Relaxed structures: I4/mcm W5Si3(100) on I41/amd ThSiO4(110)

2 cells of W5Si3(100) on 3 of ThSiO4(110), with [001] along [1-10]; the film is strained by +2.3% and −1.0% in the plane and −0.3% along its normal. The learned potential PET-MAD placed the film on the substrate, for up to three pairs of terminations. DFT then relaxed up to 6 Å on each side of the interface, with the rest of the substrate held and the rest of the film rigid, and the same atoms of each slab alone.

The interface (96 O, 60 Si, 24 Th and 60 W atoms), relaxed in r2SCAN+rVV10:
240
Lattice="-8.5313 5.3604 0 -0.7864 -10.7208 0 0 0 50.4" pbc="T T F"
O -2.158 -9.453 7.47
O -1.992 -6.628 7.461
O -4.739 -4.093 7.47
O -4.573 -1.268 7.461
O -7.321 1.268 7.47
O -7.155 4.093 7.461
Si -2.077 -8.038 8.274
Si -4.659 -2.678 8.274
Si -7.241 2.683 8.274
Th -6.341 -5.362 8.429
Th -8.923 -0.001 8.429
Th -2.973 -0.001 8.429
O -3.444 -8.332 9.213
O -0.713 -7.737 9.217
O -6.025 -2.971 9.213
O -3.295 -2.376 9.217
O -8.607 2.389 9.213
O -5.876 2.984 9.217
O -4.707 -5.738 10.003
O -7.983 -4.978 9.995
O -2.033 -4.978 9.995
O -7.288 -0.378 10.003
O -1.339 -0.378 10.003
O -4.615 0.383 9.995
Si -0.786 -10.719 10.875
Th -5.05 -8.038 10.869
Si -3.368 -5.358 10.875
Th -7.632 -2.678 10.869
Th -1.682 -2.678 10.869
Si -5.949 0.002 10.875
O -0.975 -9.367 11.764
O -3.176 -6.707 11.768
O -3.557 -4.007 11.764
O -5.758 -1.347 11.768
O -6.138 1.354 11.764
O -8.34 4.014 11.768
O -6.153 -6.717 12.491
O -6.535 -4.002 12.494
O -0.585 -4.002 12.494
O -8.734 -1.357 12.491
O -2.785 -1.356 12.491
O -3.167 1.359 12.494
Th -2.077 -8.041 13.376
Si -6.343 -5.36 13.376
Si -0.393 -5.36 13.376
Th -4.659 -2.68 13.376
Si -2.975 0 13.376
Th -7.24 2.68 13.376
O -7.653 -5.77 14.267
O -1.703 -5.77 14.267
O -5.033 -4.95 14.267
O -4.285 -0.41 14.267
O -7.614 0.41 14.267
O -1.665 0.41 14.267
O -3.742 -7.631 15.003
O -8.944 -3.09 15.003
O -2.994 -3.09 15.003
O -6.324 -2.27 15.003
O -0.374 -2.27 15.003
O -5.576 2.27 15.003
Th -3.368 -5.36 15.895
Si -7.634 -2.68 15.895
Si -1.684 -2.68 15.895
Th -5.95 0 15.895
Th 0 0 15.895
Si -4.266 2.68 15.895
O -5.251 -6.682 16.786
O -7.434 -4.039 16.786
O -1.485 -4.038 16.786
O -7.833 -1.322 16.786
O -1.883 -1.322 16.786
O -4.066 1.322 16.786
O -1.878 -9.399 17.522
O -2.277 -6.682 17.522
O -4.46 -4.038 17.522
O -4.858 -1.322 17.522
O -7.041 1.322 17.522
O -7.44 4.038 17.522
Si -2.077 -8.041 18.413
Th -6.343 -5.36 18.413
Th -0.393 -5.36 18.413
Si -4.659 -2.68 18.413
Th -2.975 0 18.413
Si -7.24 2.68 18.413
O -3.388 -8.45 19.305
O -0.767 -7.631 19.305
O -5.969 -3.09 19.305
O -3.349 -2.27 19.305
O -8.551 2.27 19.305
O -5.93 3.09 19.305
O -4.678 -5.77 20.041
O -8.008 -4.951 20.041
O -2.058 -4.95 20.041
O -7.26 -0.41 20.041
O -1.31 -0.41 20.041
O -4.639 0.41 20.041
Si -3.368 -5.36 20.932
Th -7.634 -2.68 20.932
Th -1.684 -2.68 20.932
Si -5.95 0 20.932
Si 0 0 20.932
Th -4.266 2.68 20.932
O -0.983 -9.362 21.804
O -3.166 -6.729 21.791
O -3.563 -4.013 21.841
O -5.745 -1.366 21.811
O -6.137 1.359 21.825
O -8.337 4.005 21.823
O -3.188 1.316 22.518
O -6.128 -6.695 22.625
O -6.563 -3.991 22.628
O -0.537 -4.005 22.556
O -8.646 -1.357 22.557
O -2.815 -1.378 22.597
Th -2.093 -8.057 23.386
Si -8.855 -0.001 23.442
Si -6.359 -5.346 23.535
Th -4.687 -2.679 23.472
Si -3.033 -0.006 23.465
Th -7.215 2.711 23.471
O -1.671 -5.796 24.262
O -4.399 -0.373 24.318
O -7.686 -5.762 24.401
O -5.052 -4.914 24.43
O -7.56 0.422 24.374
O -1.727 0.395 24.368
O -3.758 -7.727 24.905
O -9.017 -3.142 24.983
O -0.357 -2.215 25
O -3.051 -2.979 25.122
O -6.371 -2.163 25.171
O -5.643 2.347 25.259
Th -3.201 -5.32 25.905
Si -7.763 -2.643 25.898
Si -1.642 -2.67 25.963
Th -5.937 0.042 26.034
Th -0.132 -0.017 26.007
Si -4.14 2.545 25.968
O -1.409 -4.121 26.609
O -8.176 -1.31 26.749
O -4.104 1.095 26.697
O -7.56 -4.016 26.754
O -1.672 -1.342 26.882
O -4.721 -6.904 26.965
W -0.702 -6.701 28.524
W -3.611 -6.612 28.717
W -4.919 -4.071 28.818
W -7.781 -3.915 28.837
Si -1.908 -8.738 29.356
Si -2.255 -4.625 29.419
Si -6.414 -1.861 29.421
Si -6.268 -6.082 29.488
W -8.225 0.133 30.376
W -4.51 -8.183 30.488
W -8.797 -5.526 30.458
W -3.906 -2.504 30.49
Si -1.695 -1.333 30.822
Si -3.835 0.022 30.849
Si -5.97 1.342 30.832
Si -8.091 2.668 30.821
W -8.469 -2.637 31.133
W -2.086 -6.698 31.18
W -4.215 -5.342 31.164
W -6.355 -3.981 31.184
W -2.417 -9.586 31.788
W -6.691 -6.922 31.822
W -1.738 -3.799 31.794
W -6.031 -1.089 31.825
Si -8.287 -4.685 32.736
Si -8.675 -0.61 32.734
Si -4.023 -7.376 32.759
Si -4.421 -3.311 32.761
W -0.276 -1.442 33.179
W -3.097 -1.205 33.184
W -4.55 1.242 33.194
W -7.366 1.479 33.186
W -1.406 -7.97 33.725
W -2.751 -5.399 33.745
W -5.677 -5.294 33.759
W -7.037 -2.704 33.765
Si -1.469 -3.337 34.276
Si -5.715 -0.668 34.288
Si -1.915 0.696 34.276
Si -6.192 3.378 34.29
W -4.278 -7.811 35.157
W -8.543 -5.131 35.157
W -4.156 -2.878 35.16
W -8.421 -0.198 35.16
Si -2.084 -6.684 35.884
Si -4.217 -5.345 35.883
Si -6.349 -4.004 35.884
Si -8.483 -2.665 35.883
W -1.688 -1.323 35.885
W -3.824 0.014 35.884
W -5.954 1.357 35.885
W -8.089 2.694 35.884
W -2.145 -9.152 36.61
W -6.41 -6.472 36.61
W -2.026 -4.219 36.608
W -6.291 -1.539 36.608
Si -3.604 -1.998 37.483
Si -7.87 0.682 37.483
Si -4.04 2.031 37.483
Si -8.306 4.712 37.483
W -0.631 -6.738 38.003
W -3.536 -6.63 38
W -4.897 -4.057 38.003
W -7.802 -3.95 38
W -0.97 -2.541 38.606
W -2.414 -0.103 38.605
W -5.235 0.139 38.606
W -6.68 2.577 38.605
Si -1.873 -8.727 39.008
Si -6.138 -6.047 39.008
Si -2.289 -4.645 39.007
Si -6.554 -1.965 39.007
W -4.561 -8.258 39.934
W -8.827 -5.577 39.934
W -3.875 -2.425 39.94
W -8.14 0.255 39.94
W -2.082 -6.688 40.593
W -4.214 -5.346 40.595
W -6.348 -4.008 40.593
W -8.479 -2.666 40.595
Si -1.692 -1.32 40.958
Si -3.826 0.02 40.958
Si -5.958 1.361 40.958
Si -8.092 2.7 40.958
W -2.378 -9.514 41.303
W -6.644 -6.834 41.303
W -1.792 -3.849 41.302
W -6.058 -1.169 41.302
Si -4.107 -7.542 42.322
Si -8.373 -4.862 42.322
Si -4.334 -3.154 42.316
Si -8.6 -0.474 42.316
W -1.351 -7.867 42.968
W -2.834 -5.489 42.967
W -5.617 -5.186 42.968
W -7.099 -2.808 42.967

The strained slab of I4/mcm W5Si3(100) alone (36 Si and 60 W atoms), relaxed in r2SCAN+rVV10:
96
Lattice="-8.5313 5.3604 0 -0.7864 -10.7208 0 0 0 28" pbc="T T F"
W -0.536 -6.774 6.937
W -3.406 -6.614 6.938
W -4.801 -4.094 6.937
W -7.671 -3.934 6.938
Si -1.831 -8.84 7.459
Si -6.097 -6.16 7.459
Si -2.108 -4.549 7.459
Si -6.374 -1.869 7.459
W -4.409 -8.209 8.593
W -8.675 -5.528 8.593
W -3.797 -2.501 8.593
W -8.062 0.179 8.593
Si -1.577 -1.335 8.94
Si -5.843 1.346 8.94
Si -3.71 0.006 8.953
Si -7.976 2.686 8.953
W -1.97 -6.695 9.246
W -4.103 -5.354 9.249
W -6.236 -4.014 9.246
W -8.368 -2.674 9.249
W -2.301 -9.588 9.92
W -6.567 -6.908 9.92
W -1.64 -3.802 9.92
W -5.905 -1.122 9.92
Si -3.898 -7.388 10.862
Si -8.163 -4.707 10.862
Si -4.309 -3.321 10.863
Si -8.575 -0.641 10.863
W -0.179 -1.457 11.304
W -2.975 -1.212 11.304
W -4.444 1.223 11.304
W -7.241 1.469 11.304
W -1.297 -7.982 11.861
W -2.644 -5.408 11.861
W -5.562 -5.302 11.861
W -6.91 -2.727 11.861
Si -1.348 -3.357 12.398
Si -5.613 -0.676 12.398
Si -1.809 0.69 12.397
Si -6.075 3.37 12.397
W -4.165 -7.822 13.273
W -8.43 -5.141 13.273
W -4.042 -2.888 13.276
W -8.308 -0.208 13.276
Si -1.97 -6.694 14
Si -4.104 -5.356 13.999
Si -6.236 -4.014 14
Si -8.37 -2.675 13.999
W -1.575 -1.333 14
W -3.71 0.004 14
W -5.841 1.347 14
W -7.976 2.684 14
W -2.031 -9.162 14.725
W -6.297 -6.482 14.725
W -1.912 -4.229 14.724
W -6.178 -1.549 14.724
Si -3.491 -2.009 15.599
Si -7.756 0.672 15.599
Si -3.927 2.021 15.598
Si -8.193 4.701 15.598
W -0.518 -6.748 16.119
W -3.423 -6.64 16.116
W -4.783 -4.067 16.119
W -7.689 -3.96 16.116
W -0.856 -2.551 16.721
W -2.301 -0.113 16.721
W -5.122 0.129 16.721
W -6.567 2.567 16.721
Si -1.759 -8.737 17.124
Si -6.025 -6.057 17.124
Si -2.175 -4.655 17.123
Si -6.441 -1.975 17.123
W -4.448 -8.268 18.05
W -8.713 -5.588 18.05
W -3.761 -2.435 18.055
W -8.027 0.245 18.055
W -1.969 -6.698 18.708
W -4.1 -5.357 18.711
W -6.234 -4.018 18.708
W -8.366 -2.676 18.711
Si -1.579 -1.33 19.073
Si -3.713 0.01 19.073
Si -5.845 1.35 19.073
Si -7.979 2.69 19.073
W -2.265 -9.525 19.419
W -6.531 -6.845 19.419
W -1.679 -3.859 19.418
W -5.945 -1.179 19.418
Si -3.994 -7.552 20.437
Si -8.26 -4.872 20.437
Si -4.221 -3.164 20.432
Si -8.486 -0.484 20.432
W -1.238 -7.877 21.084
W -2.72 -5.499 21.083
W -5.504 -5.197 21.084
W -6.986 -2.819 21.083
